Relaxed structures from a DFT study of Be on Ga's site at the Ga core of the 30° Shockley partial in GaAs (F-43m)

They can include metastable forms and reference structures, such as a clean host or a free molecule. Learned potentials proposed many of the starting structures, and made any amorphous part.

The defect in the dipole's cell (As288BeGa287, charge -1), relaxed in r2SCAN:
576
Lattice="21.4436 -19.6645 0.9696 20.3312 19.6645 -0.8532 0 0 16.0337" pbc="T T T"
As 12.492 9.4 -0.36
Ga 28.731 10.233 -0.283
As 17.193 6.128 -0.187
Ga 26.456 6.952 -0.19
As 19.488 9.397 -0.165
As 26.43 9.398 -0.2
Ga 14.822 10.218 -0.241
Ga 21.805 10.213 -0.154
As 14.845 12.685 -0.222
As 21.914 2.852 -0.066
Ga 17.249 3.672 -0.121
Ga 24.213 3.675 -0.083
As 24.153 6.126 -0.144
Ga 19.51 6.941 -0.149
As 21.811 12.668 -0.122
Ga 17.179 13.491 -0.141
Ga 24.125 13.491 -0.144
As 17.236 15.948 -0.064
As 24.156 15.943 -0.071
Ga 15.159 0.39 0.04
Ga 22.044 0.4 0.048
Ga 19.569 16.778 -0.026
As 12.896 -0.439 0.068
Ga 12.954 -2.893 0.265
Ga 26.853 -2.865 0.254
As 29.292 -6.943 0.409
As 31.639 -3.595 0.417
Ga 10.732 -6.253 0.471
Ga 31.618 -6.079 0.504
As 10.718 -3.848 0.474
As 8.401 -7.001 0.604
Ga 6.131 -2.875 0.74
Ga 33.993 -2.803 0.848
As 6.209 -0.412 0.929
Ga 3.952 0.418 0.97
As 41.162 -0.42 1.087
Ga 38.875 0.418 1.128
As 34.137 -0.355 1.236
As 4.226 2.873 1.209
Ga 6.595 3.661 1.289
As 6.641 6.13 1.378
Ga 34.482 3.753 1.498
As 34.528 6.191 1.535
Ga 8.986 6.918 1.551
Ga 11.326 10.245 1.618
As 11.415 2.791 1.676
As 32.181 3.002 1.681
As 13.686 6.119 1.718
Ga 29.905 7.008 1.683
As 29.895 9.441 1.701
Ga 13.728 3.654 1.789
As 27.62 6.143 1.806
Ga 16.01 6.94 1.8
As 15.997 9.401 1.776
As 22.962 9.393 1.848
Ga 18.322 10.213 1.835
Ga 25.271 10.212 1.813
As 25.267 12.658 1.844
As 9.511 -0.613 1.949
As 18.435 2.855 1.908
As 25.379 2.859 1.927
Ga 20.742 3.671 1.925
Ga 27.67 3.691 1.873
As 20.68 6.125 1.865
Ga 22.99 6.941 1.86
As 18.337 12.671 1.865
Ga 20.659 13.49 1.891
As 30.029 -0.41 2.001
Ga 11.702 0.356 2.05
Ga 25.51 0.407 2.041
As 20.706 15.946 1.968
Ga 23.028 16.779 1.957
As 16.297 -0.418 2.08
As 23.219 -0.421 2.065
Ga 18.586 0.404 2.055
As 18.718 -16.788 2.196
Ga 21.038 -15.959 2.171
As 21.106 -13.504 2.249
As 21.045 -3.686 2.192
Ga 16.405 -2.87 2.203
Ga 23.354 -2.873 2.2
Ga 16.501 -12.663 2.308
Ga 23.43 -12.688 2.265
As 16.506 -10.216 2.331
As 23.451 -10.23 2.292
Ga 18.815 -9.403 2.289
Ga 25.777 -9.42 2.34
As 18.793 -6.952 2.271
As 25.767 -6.962 2.313
Ga 14.16 -6.148 2.337
Ga 21.103 -6.139 2.259
As 14.114 -3.7 2.275
As 28.049 -3.685 2.298
Ga 30.365 -2.827 2.339
Ga 28.09 -6.143 2.385
Ga 32.159 0.659 2.368
As 30.449 -10.265 2.484
Ga 11.882 -9.434 2.458
As 11.871 -7.003 2.478
As 32.791 -6.94 2.54
Ga 9.554 -2.966 2.462
Ga 7.242 -6.189 2.629
Ga 35.131 -6.153 2.747
As 7.252 -3.755 2.697
As 35.187 -3.693 2.825
Ga 37.542 -2.891 2.924
Ga 7.527 0.379 2.93
As 2.811 -0.421 2.961
Ga 0.534 0.419 3.009
As 37.772 -0.436 3.13
Ga 35.498 0.377 3.196
As 7.786 2.826 3.299
As 35.616 2.86 3.445
Ga 10.164 3.58 3.604
As 10.161 6.07 3.588
Ga 33.382 7.005 3.556
As 12.494 9.4 3.648
Ga 31.081 3.859 3.696
As 31.054 6.27 3.687
Ga 12.489 6.922 3.695
Ga 28.738 10.236 3.727
As 14.932 2.845 3.835
As 17.189 6.127 3.823
Ga 26.46 6.958 3.814
As 19.487 9.397 3.844
As 26.433 9.405 3.808
Ga 14.825 10.213 3.77
As 14.848 12.677 3.792
As 21.918 2.854 3.943
As 28.843 2.868 3.861
Ga 17.247 3.67 3.89
Ga 24.216 3.676 3.923
As 24.158 6.128 3.865
Ga 19.508 6.941 3.86
Ga 21.805 10.215 3.855
As 21.813 12.67 3.887
Ga 17.18 13.485 3.874
Ga 24.129 13.493 3.865
As 24.167 15.947 3.938
Ga 28.915 0.392 4.025
As 17.236 15.942 3.958
Ga 19.568 16.774 3.99
As 12.809 -0.442 4.113
As 19.769 -0.415 4.067
As 26.637 -0.422 4.083
Ga 15.1 0.394 4.062
Ga 22.062 0.403 4.06
As 22.182 -16.785 4.166
Ga 17.579 -15.957 4.219
Ga 24.52 -15.962 4.186
As 17.577 -3.687 4.21
As 24.533 -3.693 4.228
Ga 19.876 -2.867 4.185
As 17.644 -13.501 4.292
As 24.587 -13.503 4.27
Ga 19.957 -12.682 4.262
Ga 26.925 -12.698 4.34
As 19.97 -10.226 4.29
Ga 15.352 -9.4 4.345
Ga 22.287 -9.412 4.292
As 15.329 -6.956 4.332
As 22.27 -6.957 4.272
Ga 17.632 -6.136 4.275
Ga 24.588 -6.148 4.301
Ga 12.944 -2.89 4.278
Ga 26.846 -2.869 4.265
As 13.052 -10.23 4.436
As 26.952 -10.232 4.357
As 29.297 -6.941 4.413
As 31.656 -3.588 4.41
Ga 29.286 -9.419 4.462
Ga 10.7 -6.166 4.484
Ga 31.626 -6.076 4.505
As 10.664 -3.724 4.489
As 8.396 -6.99 4.615
Ga 6.158 -2.899 4.745
Ga 34.038 -2.854 4.833
As 6.299 -0.435 4.898
Ga 32.255 0.658 4.861
Ga 4.014 0.41 4.963
As 41.164 -0.425 5.118
As 34.379 -0.433 5.225
Ga 38.89 0.418 5.168
As 4.236 2.87 5.213
Ga 6.599 3.666 5.291
As 6.643 6.132 5.381
Ga 34.518 3.768 5.464
As 34.543 6.201 5.534
As 32.237 2.983 5.64
Ga 8.988 6.915 5.559
Ga 11.326 10.243 5.625
As 11.394 2.793 5.683
As 13.68 6.112 5.728
Ga 29.901 7.021 5.713
As 29.895 9.45 5.723
Ga 13.72 3.644 5.803
Ga 27.67 3.694 5.842
As 27.62 6.146 5.813
Ga 16.006 6.936 5.811
As 15.996 9.397 5.788
Ga 18.321 10.21 5.846
Ga 25.271 10.21 5.823
As 18.438 2.857 5.916
As 25.381 2.859 5.936
Ga 20.744 3.672 5.933
As 20.681 6.126 5.873
Ga 22.991 6.941 5.867
As 22.961 9.392 5.856
As 18.339 12.668 5.878
As 25.264 12.656 5.856
Ga 20.661 13.49 5.901
As 30.26 -0.346 5.996
As 20.71 15.945 5.979
Ga 23.031 16.781 5.964
As 16.311 -0.42 6.064
As 23.216 -0.42 6.092
Ga 11.59 0.359 6.09
Ga 18.596 0.406 6.051
Ga 25.505 0.408 6.075
As 18.723 -16.784 6.205
Ga 21.042 -15.956 6.183
As 21.047 -3.684 6.205
Ga 16.407 -2.871 6.205
Ga 23.356 -2.872 6.212
As 21.108 -13.5 6.259
Ga 16.514 -12.656 6.31
Ga 23.432 -12.682 6.274
As 16.511 -10.211 6.34
As 23.455 -10.223 6.3
Ga 18.82 -9.399 6.299
Ga 25.782 -9.413 6.349
As 25.778 -6.951 6.32
As 18.795 -6.949 6.283
Ga 14.163 -6.149 6.34
Ga 21.105 -6.137 6.269
As 14.117 -3.703 6.277
As 28.077 -3.664 6.298
Ga 30.396 -2.789 6.326
Ga 11.884 -9.434 6.448
Ga 28.105 -6.129 6.388
As 30.449 -10.268 6.492
As 11.873 -7.003 6.452
As 32.789 -6.942 6.547
Ga 7.24 -6.196 6.646
Ga 9.538 -2.971 6.558
As 7.24 -3.763 6.727
Ga 35.132 -6.168 6.762
As 35.186 -3.708 6.844
Ga 37.536 -2.89 6.943
As 9.569 -0.605 7.014
As 2.832 -0.418 6.953
Ga 0.552 0.418 7.016
Ga 7.391 0.394 6.961
As 37.751 -0.43 7.169
Ga 35.494 0.455 7.217
As 7.762 2.83 7.309
As 35.623 2.905 7.447
Ga 10.154 3.571 7.621
As 10.156 6.064 7.6
Ga 33.387 7.004 7.556
Ga 31.079 3.768 7.653
As 31.078 6.204 7.684
Ga 12.484 6.92 7.704
As 12.492 9.4 7.656
Ga 28.732 10.231 7.746
As 14.94 2.841 7.843
As 17.191 6.129 7.832
Ga 26.457 6.951 7.823
As 26.431 9.397 7.818
Ga 14.823 10.212 7.782
As 14.847 12.677 7.81
As 28.824 2.894 7.863
Ga 17.248 3.673 7.897
Ga 24.216 3.676 7.93
As 24.154 6.127 7.875
Ga 19.509 6.942 7.868
As 19.488 9.397 7.854
Ga 21.804 10.214 7.864
As 21.81 12.668 7.897
Ga 17.18 13.486 7.884
Ga 24.125 13.491 7.875
As 24.155 15.943 7.949
Ga 29.024 0.453 7.968
As 21.917 2.853 7.952
As 17.237 15.944 7.971
Ga 19.572 16.776 8.001
As 12.893 -0.439 8.084
As 19.753 -0.415 8.082
As 26.732 -0.412 8.075
Ga 15.156 0.39 8.057
Ga 22.05 0.402 8.078
As 22.186 -16.785 8.176
Ga 24.525 -15.963 8.193
Ga 17.601 -15.947 8.231
As 17.57 -3.685 8.221
As 24.552 -3.682 8.235
Ga 19.872 -2.866 8.195
As 17.649 -13.493 8.301
As 24.589 -13.504 8.276
Ga 19.963 -12.676 8.272
Ga 26.927 -12.703 8.348
As 19.976 -10.221 8.299
Ga 22.293 -9.406 8.301
As 15.322 -6.956 8.342
As 22.279 -6.951 8.28
Ga 17.627 -6.135 8.285
Ga 24.599 -6.139 8.307
Ga 12.953 -2.893 8.283
Ga 26.873 -2.865 8.268
As 13.041 -10.223 8.443
As 26.952 -10.235 8.365
Ga 15.348 -9.402 8.353
As 29.293 -6.943 8.421
As 31.635 -3.602 8.415
Ga 29.285 -9.421 8.47
Ga 10.732 -6.252 8.49
Ga 31.621 -6.092 8.516
As 10.717 -3.847 8.492
As 8.402 -7.002 8.628
Ga 6.13 -2.874 8.759
Ga 33.997 -2.889 8.837
As 6.209 -0.412 8.95
Ga 3.951 0.418 8.994
As 41.171 -0.424 9.133
As 34.288 -0.428 9.175
Ga 38.89 0.419 9.191
As 4.224 2.873 9.229
Ga 6.594 3.661 9.307
As 6.64 6.129 9.395
Ga 34.547 3.774 9.488
As 34.54 6.205 9.543
Ga 32.221 0.662 9.617
Ga 8.985 6.917 9.568
Ga 11.325 10.242 9.635
As 11.414 2.791 9.693
As 32.226 3.044 9.69
As 13.685 6.119 9.735
Ga 29.918 6.983 9.714
As 29.901 9.422 9.726
Ga 13.727 3.654 9.806
As 27.623 6.145 9.822
Ga 16.009 6.939 9.82
As 15.997 9.4 9.799
Ga 25.271 10.211 9.83
As 18.434 2.855 9.924
As 25.383 2.857 9.942
Ga 20.74 3.672 9.941
Ga 27.666 3.697 9.872
As 20.679 6.125 9.881
Ga 22.988 6.942 9.877
As 22.961 9.393 9.865
Ga 18.322 10.212 9.855
As 18.337 12.67 9.889
As 25.267 12.657 9.861
Ga 20.66 13.489 9.911
As 9.511 -0.613 9.96
As 20.707 15.944 9.992
Ga 23.029 16.778 9.978
As 16.293 -0.419 10.096
As 23.251 -0.416 10.087
As 30.137 -0.403 10.081
Ga 11.7 0.355 10.066
Ga 18.581 0.404 10.071
Ga 25.556 0.408 10.069
As 18.725 -16.783 10.221
Ga 21.046 -15.957 10.194
As 21.054 -3.682 10.209
Ga 16.403 -2.871 10.22
Ga 23.365 -2.868 10.218
As 21.109 -13.5 10.269
Ga 16.516 -12.657 10.321
Ga 23.434 -12.684 10.283
As 16.51 -10.212 10.347
As 23.455 -10.225 10.309
Ga 18.821 -9.399 10.306
As 25.776 -6.953 10.329
As 18.797 -6.949 10.288
Ga 21.109 -6.134 10.276
As 14.112 -3.702 10.292
As 28.072 -3.671 10.315
Ga 25.782 -9.414 10.357
Ga 14.159 -6.151 10.354
Ga 28.103 -6.137 10.401
Ga 30.41 -2.86 10.375
As 30.447 -10.266 10.501
Ga 11.884 -9.439 10.474
As 11.871 -7.008 10.495
Ga 9.554 -2.964 10.478
As 32.785 -6.942 10.56
Ga 7.242 -6.188 10.648
As 7.253 -3.755 10.714
Ga 35.123 -6.152 10.774
As 35.162 -3.684 10.864
Ga 37.519 -2.888 10.947
Ga 7.531 0.38 10.946
As 2.812 -0.422 10.989
Ga 0.536 0.418 11.046
As 37.683 -0.422 11.164
Ga 35.409 0.455 11.274
As 7.787 2.827 11.316
As 35.61 2.907 11.48
Ga 10.165 3.581 11.621
As 10.162 6.071 11.605
Ga 33.387 6.991 11.577
As 31.077 6.198 11.709
Ga 12.489 6.923 11.713
As 12.492 9.402 11.666
Ga 28.74 10.231 11.744
Ga 31.066 3.767 11.769
As 17.189 6.126 11.84
Ga 26.459 6.957 11.832
As 26.434 9.403 11.823
Ga 14.822 10.219 11.79
As 14.842 12.687 11.817
As 14.932 2.845 11.852
As 28.812 2.885 11.886
Ga 17.246 3.668 11.906
Ga 24.214 3.677 11.938
As 24.157 6.128 11.88
Ga 19.508 6.94 11.877
As 19.488 9.395 11.861
Ga 21.805 10.214 11.872
As 21.815 12.668 11.904
Ga 17.175 13.492 11.892
Ga 24.131 13.492 11.882
As 21.917 2.854 11.956
As 24.171 15.945 11.955
As 17.224 15.951 11.978
Ga 19.559 16.777 12.007
As 12.807 -0.443 12.129
As 19.768 -0.417 12.078
As 26.717 -0.415 12.105
Ga 15.097 0.394 12.078
Ga 22.061 0.402 12.067
Ga 29.005 0.448 12.115
As 22.182 -16.785 12.19
Ga 24.521 -15.961 12.207
Ga 17.594 -15.949 12.245
As 17.576 -3.689 12.226
As 24.548 -3.684 12.244
Ga 19.876 -2.868 12.2
As 17.643 -13.495 12.313
As 24.586 -13.503 12.289
Ga 19.959 -12.678 12.282
As 19.973 -10.222 12.308
Ga 22.291 -9.408 12.31
As 15.328 -6.962 12.348
As 22.276 -6.952 12.289
Ga 17.631 -6.139 12.292
Ga 24.596 -6.141 12.319
Ga 12.944 -2.891 12.295
Ga 26.869 -2.867 12.29
Ga 26.924 -12.699 12.358
As 26.95 -10.233 12.375
Ga 15.35 -9.408 12.363
As 29.291 -6.945 12.434
As 13.049 -10.241 12.452
Ga 29.284 -9.422 12.481
Ga 10.7 -6.169 12.5
Ga 31.618 -6.093 12.532
As 10.664 -3.727 12.505
As 31.639 -3.609 12.452
As 8.397 -6.995 12.631
Ga 6.16 -2.897 12.761
Ga 33.987 -2.801 12.857
As 6.306 -0.435 12.915
Ga 4.024 0.411 12.981
As 41.123 -0.421 13.138
As 34.082 -0.34 13.182
Ga 38.832 0.417 13.2
As 4.24 2.87 13.231
Ga 6.602 3.667 13.308
As 6.644 6.133 13.398
Ga 34.475 3.756 13.516
As 34.526 6.19 13.563
Ga 8.989 6.916 13.576
Ga 11.326 10.245 13.645
Be 32.193 0.681 13.666
As 11.395 2.793 13.7
As 32.219 2.872 13.703
As 13.68 6.113 13.745
Ga 29.912 6.996 13.729
As 29.898 9.432 13.732
Ga 13.721 3.645 13.819
As 27.618 6.149 13.83
Ga 16.006 6.936 13.827
As 15.996 9.398 13.803
Ga 25.271 10.209 13.839
As 18.437 2.855 13.931
As 25.37 2.856 13.949
Ga 20.744 3.671 13.948
Ga 27.652 3.702 13.892
As 20.681 6.124 13.888
Ga 22.99 6.94 13.884
As 22.962 9.391 13.872
Ga 18.322 10.211 13.861
As 18.339 12.669 13.89
As 25.265 12.655 13.872
Ga 20.661 13.49 13.915
As 20.71 15.945 13.99
Ga 23.032 16.781 13.978
As 16.309 -0.422 14.079
As 23.213 -0.422 14.091
As 30.289 -0.33 14.1
Ga 11.592 0.359 14.107
Ga 18.594 0.404 14.063
Ga 25.503 0.403 14.073
As 18.712 -16.787 14.233
Ga 21.036 -15.957 14.204
As 21.045 -3.687 14.219
Ga 16.406 -2.873 14.22
Ga 23.355 -2.873 14.226
As 21.104 -13.501 14.278
Ga 16.502 -12.667 14.334
Ga 23.429 -12.682 14.293
As 23.454 -10.224 14.318
Ga 18.814 -9.404 14.316
As 18.792 -6.954 14.299
As 25.779 -6.949 14.339
Ga 21.102 -6.14 14.285
As 14.116 -3.705 14.293
As 28.081 -3.659 14.328
As 16.504 -10.22 14.359
Ga 25.782 -9.412 14.367
Ga 14.162 -6.153 14.356
Ga 28.107 -6.126 14.412
Ga 30.401 -2.784 14.379
As 30.449 -10.266 14.51
Ga 11.883 -9.441 14.466
As 11.872 -7.009 14.467
As 32.785 -6.94 14.571
Ga 9.54 -2.972 14.574
Ga 7.24 -6.195 14.66
As 7.241 -3.762 14.742
Ga 35.117 -6.131 14.777
As 35.152 -3.661 14.865
Ga 37.508 -2.873 14.956
As 9.573 -0.606 15.033
As 2.831 -0.418 14.961
Ga 0.55 0.417 15.018
Ga 7.396 0.394 14.978
As 37.624 -0.409 15.174
Ga 35.315 0.451 15.246
As 7.764 2.83 15.325
As 35.589 2.899 15.488
Ga 10.156 3.572 15.637
As 10.157 6.065 15.617
Ga 33.372 6.999 15.588
Ga 31.073 3.744 15.698
As 31.068 6.187 15.706
Ga 12.486 6.921 15.721
As 14.941 2.841 15.86
As 28.806 2.887 15.887
Ga 28.955 0.44 15.996
As 19.749 -0.417 16.092
As 26.676 -0.416 16.083
As 22.187 -16.786 16.191
Ga 24.525 -15.963 16.209
As 17.568 -3.687 16.236
Ga 19.869 -2.868 16.209
Ga 17.571 -15.955 16.253
As 17.637 -13.5 16.323
As 24.588 -13.504 16.293
Ga 19.952 -12.682 16.29
As 19.97 -10.227 16.316
Ga 22.287 -9.411 16.318
As 22.272 -6.956 16.297
Ga 17.624 -6.138 16.301
Ga 24.591 -6.145 16.325
As 24.538 -3.689 16.251
Ga 26.927 -12.703 16.365
As 26.951 -10.235 16.383
Ga 15.343 -9.406 16.372
As 15.32 -6.959 16.359
As 13.037 -10.227 16.463
Ga 29.284 -9.42 16.488
